Relaxed structures from a DFT study of an ordered monolayer of the silanetriol C8H20O3Si (O-H* + R-Si(OH)3 → O-Si(OH)2R* + H2O, R = octyl) on β-Si3N4(0001) with 6.0 OH and 6.0 NH per nm²

They can include metastable forms, forms that only their symmetry keeps from distorting, and reference structures, such as a clean host or a free molecule. Many lattices were held, and may come from another functional. Learned potentials proposed many of the starting structures, and made any amorphous part.

A slab (16 C, 48 H, 20 N, 7 O and 17 Si atoms), relaxed in rev-vdW-DF2 with the first 20 atoms held:
108
Lattice="6.5791 3.7984 0 -6.5791 3.7984 0 0 0 42" pbc="T T F"
H 1.971 1.461 1
H 4.328 4.775 1
H 0.28 5.159 1
H -0.657 2.727 1.36
H -3.89 3.005 1.359
H -2.033 5.664 1.36
Si 1.52 2.207 2.197
N -0.203 2.392 2.197
N -4.406 2.779 2.197
N 2.193 3.798 2.197
Si 3.908 4.011 2.197
Si 1.152 5.177 2.197
N -1.97 6.225 2.197
N 1.97 1.372 3.649
Si -1.152 2.42 3.649
Si -3.908 3.586 3.649
N -2.193 3.798 3.649
N 4.406 4.818 3.649
N 0.203 5.205 3.649
Si -1.52 5.389 3.649
Si 1.511 2.207 5.109
N -0.218 2.397 5.103
N -4.398 2.791 5.114
N 2.196 3.799 5.128
Si 3.917 4.006 5.117
Si 1.154 5.185 5.118
N -1.957 6.215 5.108
N 1.945 1.381 6.575
Si -1.159 2.417 6.573
Si -3.923 3.6 6.588
N 4.421 4.801 6.591
N 0.225 5.216 6.593
Si -1.5 5.387 6.577
N -2.2 3.801 6.657
Si 1.53 2.238 8.027
N -0.167 2.456 7.969
N -4.425 2.765 8.013
N -2.005 6.235 7.975
N 2.215 3.81 8.134
Si 3.917 4.008 8.052
Si 1.163 5.17 8.065
H -0.562 3.097 8.667
H -2.25 5.59 8.73
H -3.751 2.906 8.78
O 0.262 5.044 9.449
O 1.96 1.523 9.462
O 4.394 4.665 9.497
H -4.886 4.384 9.628
O -2.351 3.368 10.119
H 0.452 2.063 10.48
H 4.517 2.925 10.488
H -2.347 4.221 10.617
Si -1.878 1.911 10.729
Si -0.054 5.715 10.912
O -1.698 5.988 11.028
O 0.849 7.09 10.985
O -0.27 1.888 11.135
H 0.412 0.325 11.31
H 2.779 5.514 12.2
H 3.775 4.056 12.254
C 3.821 5.161 12.273
H 1.133 4.059 12.398
C 0.232 4.692 12.441
H -0.612 3.991 12.539
H -1.047 1.715 13.586
C -2.147 1.818 13.61
H -0.523 6.397 13.587
C 0.26 5.618 13.676
H 1.219 6.167 13.711
H -2.348 2.897 13.757
H 4.183 3.774 14.714
C 3.889 4.839 14.812
H 2.786 4.852 14.793
H 0.719 3.996 15.042
H -0.984 4.451 14.998
C 0.04 4.87 14.992
C -2.202 1.597 16.148
H -0.371 6.66 16.141
H -1.094 1.633 16.154
H -2.536 2.65 16.238
C 0.237 5.74 16.234
H 1.29 6.079 16.283
H 4.274 3.579 17.331
H 2.786 4.531 17.336
C 3.889 4.617 17.37
H -1.213 4.778 17.517
C -0.131 5.015 17.529
H 0.388 4.036 17.561
C -2.275 1.473 18.687
H -1.172 1.574 18.716
H -2.667 2.51 18.714
C 0.203 5.798 18.797
H 1.291 6 18.829
H -0.286 6.791 18.76
H 4.236 3.496 19.921
H 2.732 4.417 19.898
C 3.831 4.525 19.933
H 0.241 4.065 20.087
H -1.31 4.902 20.053
C -0.217 5.072 20.076
C -2.34 1.431 21.227
H -1.245 1.541 21.29
H -2.773 2.444 21.278
C 0.163 5.825 21.35
H 1.253 5.973 21.411
H -0.308 6.82 21.378
H 3.905 4.676 22.118
H -0.151 5.28 22.254

A slab (16 C, 48 H, 20 N, 7 O and 17 Si atoms), relaxed in rev-vdW-DF2 with the first 20 atoms held:
108
Lattice="6.5791 3.7984 0 -6.5791 3.7984 0 0 0 42" pbc="T T F"
H 1.971 1.461 1
H 4.328 4.775 1
H 0.28 5.159 1
H -0.657 2.727 1.36
H -3.89 3.005 1.359
H -2.033 5.664 1.36
Si 1.52 2.207 2.197
N -0.203 2.392 2.197
N -4.406 2.779 2.197
N 2.193 3.798 2.197
Si 3.908 4.011 2.197
Si 1.152 5.177 2.197
N -1.97 6.225 2.197
N 1.97 1.372 3.649
Si -1.152 2.42 3.649
Si -3.908 3.586 3.649
N -2.193 3.798 3.649
N 4.406 4.818 3.649
N 0.203 5.205 3.649
Si -1.52 5.389 3.649
Si 1.513 2.208 5.099
N -0.217 2.39 5.106
N -4.398 2.79 5.108
N 2.191 3.801 5.131
Si 3.915 4.005 5.125
Si 1.152 5.189 5.12
N -1.949 6.218 5.115
N 1.979 1.386 6.549
Si -1.167 2.405 6.568
Si -3.899 3.604 6.568
N -2.187 3.799 6.635
N 4.388 4.802 6.608
N 0.232 5.231 6.604
Si -1.499 5.391 6.593
N -0.161 2.411 7.939
Si 1.53 2.225 7.992
N -4.38 2.768 8.008
N -2.018 6.223 7.992
Si 3.914 3.987 8.08
Si 1.168 5.186 8.074
N 2.197 3.799 8.183
H -3.619 2.752 8.698
H -0.676 2.368 8.821
H -2.146 5.604 8.808
H -4.889 4.238 9.311
O 1.882 1.407 9.402
O 4.383 4.765 9.475
O 0.342 5.312 9.485
H 0.917 2.414 10.335
O -1.92 4.397 10.305
H -2.506 3.72 10.737
Si -0.328 4.484 10.716
O 0.245 2.933 10.862
Si 4.155 4.695 11.118
O -3.293 2.337 11.338
H 3.645 2.328 11.446
H 2.197 3.312 11.465
H -0.411 1.679 11.657
C 3.225 3.271 11.836
O -1.004 0.925 11.928
H -3.705 2.476 12.209
C -0.079 5.224 12.408
H -0.361 6.29 12.446
H 0.997 5.161 12.657
H -0.695 3.301 13.213
H -1.964 4.517 13.209
C 3.183 3.237 13.377
C -0.886 4.373 13.405
H -3.984 4.956 13.44
H 1.243 2.279 13.509
H 4.202 3.112 13.784
H 2.821 4.204 13.786
C 2.268 2.118 13.889
C -0.634 4.605 14.897
H 0.452 4.57 15.106
H -0.975 5.613 15.199
C 2.234 1.976 15.41
H -0.964 2.535 15.377
H -2.425 3.514 15.395
H 0.416 0.793 15.46
H -4.68 3.635 15.467
C -1.359 3.519 15.695
H 3.267 1.911 15.801
H 1.801 2.892 15.857
C -5.14 4.555 15.883
C -1.288 3.604 17.219
C -5.216 4.438 17.405
H -1.531 1.477 17.506
H -3.046 2.377 17.486
H -0.231 3.63 17.549
H 1.109 6.089 17.486
H -0.406 6.991 17.469
H -1.741 4.552 17.569
H 0.874 1.543 17.817
H -4.192 4.435 17.824
C -2.005 2.413 17.86
C 0.617 6.994 17.891
C -2.026 2.414 19.387
C 0.549 6.907 19.415
H 4.318 4.057 19.637
H 2.786 4.95 19.606
H -2.512 3.341 19.747
H 0.031 0.186 19.838
H -0.988 2.449 19.77
H 0.013 6.004 19.752
H -5.021 3.083 19.855
C 3.829 4.991 19.957
H 3.812 5 21.058

A slab (16 C, 48 H, 20 N, 7 O and 17 Si atoms), relaxed in rev-vdW-DF2 with the first 20 atoms held:
108
Lattice="6.5791 3.7984 0 -6.5791 3.7984 0 0 0 42" pbc="T T F"
H 1.971 1.461 1
H 4.328 4.775 1
H 0.28 5.159 1
H -0.657 2.727 1.36
H -3.89 3.005 1.359
H -2.033 5.664 1.36
Si 1.52 2.207 2.197
N -0.203 2.392 2.197
N -4.406 2.779 2.197
N 2.193 3.798 2.197
Si 3.908 4.011 2.197
Si 1.152 5.177 2.197
N -1.97 6.225 2.197
N 1.97 1.372 3.649
Si -1.152 2.42 3.649
Si -3.908 3.586 3.649
N -2.193 3.798 3.649
N 4.406 4.818 3.649
N 0.203 5.205 3.649
Si -1.52 5.389 3.649
Si 1.512 2.205 5.105
N -0.218 2.395 5.112
N -4.402 2.789 5.106
N 2.192 3.799 5.133
Si 3.914 4.006 5.119
Si 1.152 5.185 5.118
N -1.955 6.215 5.109
N 1.97 1.386 6.558
Si -1.156 2.404 6.586
Si -3.909 3.604 6.567
N -2.194 3.789 6.643
N 4.395 4.802 6.596
N 0.22 5.22 6.596
Si -1.511 5.381 6.58
Si 1.533 2.219 8.027
N -0.158 2.398 7.971
N -4.386 2.75 8.007
N -2.016 6.221 7.975
Si 3.92 3.985 8.054
Si 1.141 5.168 8.067
N 2.198 3.806 8.182
H -3.569 2.669 8.626
H -2.186 5.587 8.767
H -0.647 2.346 8.869
H -4.641 4.213 9.23
O 2.024 1.391 9.371
O 4.414 4.743 9.456
O 0.301 5.305 9.494
O -1.986 4.242 10.189
H 2.876 2.536 10.515
H 1.807 5.926 10.52
H -2.665 3.735 10.687
Si -0.457 4.512 10.744
O 0.211 3.042 11.012
Si 3.716 4.702 10.964
O 2.651 5.989 11.022
O 2.967 3.24 11.208
H 1.166 3.03 11.261
H 0.55 6.179 12.246
H -1.21 6.307 12.22
C -0.381 5.585 12.271
H -0.819 0.824 12.423
C -1.832 1.252 12.467
H -1.684 2.342 12.52
H 0.192 3.915 13.565
C -0.449 4.816 13.604
H 2.917 4.846 13.649
C 3.988 4.578 13.725
H 4.009 3.474 13.783
H -1.48 4.446 13.765
H 1.031 5.96 14.688
C -0.031 5.667 14.806
H -0.605 6.61 14.809
H -0.935 1.248 15.046
C -2.035 1.381 15.016
H -2.204 2.474 15.007
H 0.324 3.995 16.14
C -0.228 4.955 16.144
H 2.823 4.65 16.218
H 4.158 3.499 16.324
C 3.926 4.581 16.279
H -1.297 4.686 16.254
H 1.285 6 17.296
H -0.305 6.768 17.325
C 0.2 5.784 17.356
H -2.489 2.527 17.545
C -2.169 1.466 17.557
H -1.061 1.488 17.562
H 0.382 4.109 18.719
H -1.202 4.889 18.735
C -0.115 5.099 18.686
H 2.811 4.57 18.842
C 3.917 4.603 18.843
H 4.249 3.547 18.863
C 0.292 5.909 19.917
H 1.381 6.097 19.89
H -0.187 6.904 19.872
C -2.174 1.515 20.106
H -1.069 1.57 20.085
H -2.525 2.565 20.091
C -0.083 5.216 21.227
H 0.394 4.224 21.3
H -1.172 5.059 21.292
H 4.309 3.593 21.443
C 3.947 4.633 21.395
H 2.847 4.604 21.457
H 0.226 5.804 22.105
H -2.261 1.361 22.288

A slab (8 C, 30 H, 20 N, 5 O and 16 Si atoms), relaxed in rev-vdW-DF2 with the first 20 atoms held:
79
Lattice="6.5791 3.7984 0 -6.5791 3.7984 0 0 0 42" pbc="T T F"
H 1.971 1.461 1
H 4.328 4.775 1
H 0.28 5.159 1
H -0.657 2.727 1.36
H -3.89 3.005 1.359
H -2.033 5.664 1.36
Si 1.52 2.207 2.197
N -0.203 2.392 2.197
N -4.406 2.779 2.197
N 2.193 3.798 2.197
Si 3.908 4.011 2.197
Si 1.152 5.177 2.197
N -1.97 6.225 2.197
N 1.97 1.372 3.649
Si -1.152 2.42 3.649
Si -3.908 3.586 3.649
N -2.193 3.798 3.649
N 4.406 4.818 3.649
N 0.203 5.205 3.649
Si -1.52 5.389 3.649
Si 1.511 2.206 5.112
N -0.218 2.401 5.108
N -4.399 2.79 5.112
N 2.197 3.797 5.131
Si 3.918 4.005 5.11
Si 1.153 5.182 5.117
N -1.96 6.211 5.112
N 1.933 1.374 6.58
Si -1.167 2.422 6.571
Si -3.922 3.596 6.587
N 4.415 4.805 6.57
N 0.221 5.194 6.586
Si -1.502 5.399 6.589
N -2.199 3.809 6.674
Si 1.533 2.203 8.048
N -0.192 2.447 8.017
N -4.414 2.73 7.98
Si 3.884 4.029 8.041
N -2.008 6.263 7.98
Si 1.152 5.169 8.066
N 2.187 3.79 8.168
H -0.473 3.233 8.622
H -3.844 2.934 8.804
H -2.133 5.67 8.804
H -1.361 1.609 9.089
O 1.98 1.355 9.386
O 4.41 4.885 9.367
O 0.241 5.1 9.449
H 0.087 5.979 9.904
H 5.685 4.069 10.397
O 0.002 7.544 10.675
Si 1.176 1.122 10.821
H 0.6 3.375 10.818
H -2.327 4.931 11.094
O 0.365 2.507 11.205
H -4.017 3.232 11.872
C -4.171 4.312 12.063
C -2.806 5.022 12.088
H -0.061 5.03 12.135
H 3.644 2.308 12.269
H -1.776 3.334 12.935
H 2.255 4.689 12.887
H -4.647 4.365 13.062
C -1.869 4.417 13.138
C -0.469 5.03 13.162
H -0.522 6.094 13.458
H 4.704 4.434 13.603
H 0.456 3.2 13.829
C 1.944 4.761 13.95
C 0.499 4.277 14.077
H -2.336 4.508 14.138
H 2.002 5.835 14.21
H 2.889 2.909 14.541
C 4.375 4.487 14.655
C 2.94 3.981 14.809
H -2.119 1.74 14.972
H 0.168 4.37 15.13
H 5.084 3.895 15.258
H 2.635 4.044 15.87

A slab (8 C, 30 H, 20 N, 5 O and 16 Si atoms), relaxed in rev-vdW-DF2 with the first 20 atoms held:
79
Lattice="6.5791 3.7984 0 -6.5791 3.7984 0 0 0 42" pbc="T T F"
H 1.971 1.461 1
H 4.328 4.775 1
H 0.28 5.159 1
H -0.657 2.727 1.36
H -3.89 3.005 1.359
H -2.033 5.664 1.36
Si 1.52 2.207 2.197
N -0.203 2.392 2.197
N -4.406 2.779 2.197
N 2.193 3.798 2.197
Si 3.908 4.011 2.197
Si 1.152 5.177 2.197
N -1.97 6.225 2.197
N 1.97 1.372 3.649
Si -1.152 2.42 3.649
Si -3.908 3.586 3.649
N -2.193 3.798 3.649
N 4.406 4.818 3.649
N 0.203 5.205 3.649
Si -1.52 5.389 3.649
Si 1.508 2.201 5.11
N -0.22 2.394 5.109
N -4.393 2.789 5.113
N 2.189 3.794 5.13
Si 3.908 4.006 5.107
Si 1.154 5.186 5.119
N -1.961 6.214 5.113
N 1.946 1.37 6.574
Si -1.157 2.414 6.58
Si -3.908 3.597 6.585
N 4.379 4.826 6.565
N 0.229 5.231 6.59
Si -1.497 5.399 6.588
N -2.19 3.806 6.676
Si 1.531 2.225 8.035
N -0.159 2.423 7.969
N -4.387 2.757 8.045
Si 3.892 4.028 8.024
N -1.994 6.275 7.975
Si 1.128 5.168 8.087
N 2.19 3.804 8.162
H -3.566 2.59 8.645
H -0.603 2.852 8.785
H -2.018 5.701 8.821
H -4.565 4.187 9.13
O 1.976 1.358 9.392
O 4.331 4.896 9.364
O 0.196 5.119 9.435
H 0.021 5.973 9.917
H 0.473 0.574 10.481
H 3.179 2.589 10.664
O 6.358 3.717 10.723
Si 4.792 4.274 10.835
H -3.322 3.132 11.083
O 3.951 2.905 11.173
H -1.046 2.487 11.968
H 2.048 1.288 12.092
C -1.922 1.821 12.104
C -3.204 2.672 12.083
H 2.483 5.834 12.236
H 1.171 3.458 12.845
H -2.253 4.398 12.947
H -1.785 1.36 13.101
C -3.159 3.79 13.13
C -4.375 4.716 13.121
H -5.288 4.151 13.384
H 0.18 5.713 13.555
H 3.331 2.612 13.832
C 1.24 3.147 13.908
C 2.364 2.121 14.052
H -3.037 3.343 14.136
H 0.27 2.673 14.152
H 2.387 4.871 14.523
C 0.284 5.401 14.609
C 1.422 4.393 14.775
H -0.68 4.964 14.917
H 2.419 1.776 15.103
H 0.45 6.307 15.213
H 1.5 4.091 15.836

A slab (8 C, 30 H, 20 N, 5 O and 16 Si atoms), relaxed in rev-vdW-DF2 with the first 20 atoms held:
79
Lattice="6.5791 3.7984 0 -6.5791 3.7984 0 0 0 42" pbc="T T F"
H 1.971 1.461 1
H 4.328 4.775 1
H 0.28 5.159 1
H -0.657 2.727 1.36
H -3.89 3.005 1.359
H -2.033 5.664 1.36
Si 1.52 2.207 2.197
N -0.203 2.392 2.197
N -4.406 2.779 2.197
N 2.193 3.798 2.197
Si 3.908 4.011 2.197
Si 1.152 5.177 2.197
N -1.97 6.225 2.197
N 1.97 1.372 3.649
Si -1.152 2.42 3.649
Si -3.908 3.586 3.649
N -2.193 3.798 3.649
N 4.406 4.818 3.649
N 0.203 5.205 3.649
Si -1.52 5.389 3.649
Si 1.516 2.209 5.107
N -0.217 2.389 5.113
N -4.397 2.792 5.109
N 2.191 3.804 5.129
Si 3.914 4.005 5.118
Si 1.151 5.19 5.111
N -1.967 6.209 5.113
N 1.991 1.392 6.565
Si -1.156 2.395 6.587
Si -3.911 3.593 6.58
N 4.415 4.784 6.589
N 0.213 5.225 6.575
Si -1.511 5.384 6.585
N -2.189 3.793 6.676
Si 1.541 2.212 8.024
N -0.149 2.387 7.973
N -4.403 2.725 7.969
Si 1.16 5.157 8.035
N -1.997 6.22 8.046
Si 3.911 4.036 8.086
N 2.199 3.798 8.162
H -2.553 5.591 8.646
H -0.644 2.665 8.823
H -3.817 2.901 8.788
H -0.67 5.656 9.134
O 2.066 1.399 9.368
O 4.337 4.871 9.432
O 0.188 5.203 9.395
H 5.158 4.59 9.921
H 0.253 6.916 10.497
H 0.609 3.567 10.628
O 0.028 0.249 10.731
Si 1.292 1.332 10.837
H -2.226 5.125 11.093
O 0.531 2.749 11.162
H -3.933 3.494 12.006
C -4.064 4.588 12.12
H 0.072 5.199 12.104
C -2.681 5.262 12.093
H 3.801 2.556 12.239
H 2.391 4.879 12.863
H -1.67 3.574 12.962
H -4.535 4.723 13.113
C -1.739 4.663 13.142
C -0.326 5.247 13.134
H -0.355 6.319 13.402
H 4.84 4.603 13.581
H 0.577 3.418 13.827
C 2.084 4.961 13.926
C 0.633 4.498 14.06
H -2.188 4.785 14.147
H 2.157 6.035 14.184
H 3.004 3.099 14.518
C 4.512 4.655 14.634
C 3.07 4.17 14.786
H -1.967 1.905 14.958
H 0.303 4.611 15.111
H 5.211 4.05 15.234
H 2.764 4.236 15.847
